Relaxed structures: LiYSTe

In LiYSTe, a fraction x of the Y atoms was replaced by Sc. Every composition used one cell of 12 atoms with 3 of these sites, and the atoms and the lattice relaxed.

LiYSTe (P3m1), relaxed in r2SCAN (our DFT code):
{"group": "P3m1", "cell": {"a": 4.223, "c": 6.909}, "sites": [["Li", "1a", 0, 0, 0.0027], ["S", "1a", 0, 0, 0.6563], ["Te", "1c", "2/3", "1/3", 0.1956], ["Y", "1b", "1/3", "2/3", 0.4791]]}

LiYSTe (P3m1), relaxed in MS2 (GPAW):
{"group": "P3m1", "cell": {"a": 4.205, "c": 6.893}, "sites": [["Li", "1a", 0, 0, 0.9969], ["S", "1a", 0, 0, 0.3434], ["Te", "1b", "1/3", "2/3", 0.8052], ["Y", "1c", "2/3", "1/3", 0.521]]}

Li3Y2ScS3Te3 (P31m), relaxed in PBEsol (our DFT code):
{"group": "P31m", "cell": {"a": 7.096, "c": 6.854}, "sites": [["Li", "3c", 0, 0.3367, 0.0006], ["S", "3c", 0, 0.3165, 0.3465], ["Sc", "1a", 0, 0, 0.5251], ["Te", "3c", 0, 0.6737, 0.799], ["Y", "2b", "1/3", "2/3", 0.5179]]}

Li3Y2ScS3Te3 (P31m), relaxed in MS2 (GPAW):
{"group": "P31m", "cell": {"a": 7.16, "c": 6.893}, "sites": [["Li", "3c", 0, 0.3358, 0.0003], ["S", "3c", 0, 0.3172, 0.3458], ["Sc", "1a", 0, 0, 0.5252], ["Te", "3c", 0, 0.674, 0.7997], ["Y", "2b", "1/3", "2/3", 0.5183]]}

Li3YSc2S3Te3 (P31m), relaxed in PBEsol (our DFT code):
{"group": "P31m", "cell": {"a": 6.967, "c": 6.864}, "sites": [["Li", "3c", 0, 0.3306, 0.0043], ["S", "3c", 0, 0.3517, 0.3489], ["Sc", "2b", "1/3", "2/3", 0.5237], ["Te", "3c", 0, 0.6604, 0.7933], ["Y", "1a", 0, 0, 0.5125]]}

Li3YSc2S3Te3 (P31m), relaxed in MS2 (GPAW):
{"group": "P31m", "cell": {"a": 7.032, "c": 6.901}, "sites": [["Li", "3c", 0, 0.331, 0.0038], ["S", "3c", 0, 0.3509, 0.3481], ["Sc", "2b", "1/3", "2/3", 0.524], ["Te", "3c", 0, 0.6599, 0.794], ["Y", "1a", 0, 0, 0.5136]]}

LiScSTe (P3m1), relaxed in r2SCAN (our DFT code):
{"group": "P3m1", "cell": {"a": 4.003, "c": 6.91}, "sites": [["Li", "1a", 0, 0, 0.9931], ["S", "1a", 0, 0, 0.6493], ["Sc", "1c", "2/3", "1/3", 0.4795], ["Te", "1b", "1/3", "2/3", 0.2117]]}

LiScSTe (P3m1), relaxed in MS2 (GPAW):
{"group": "P3m1", "cell": {"a": 3.986, "c": 6.918}, "sites": [["Li", "1a", 0, 0, 0.9926], ["S", "1a", 0, 0, 0.6499], ["Sc", "1b", "1/3", "2/3", 0.4792], ["Te", "1c", "2/3", "1/3", 0.2118]]}
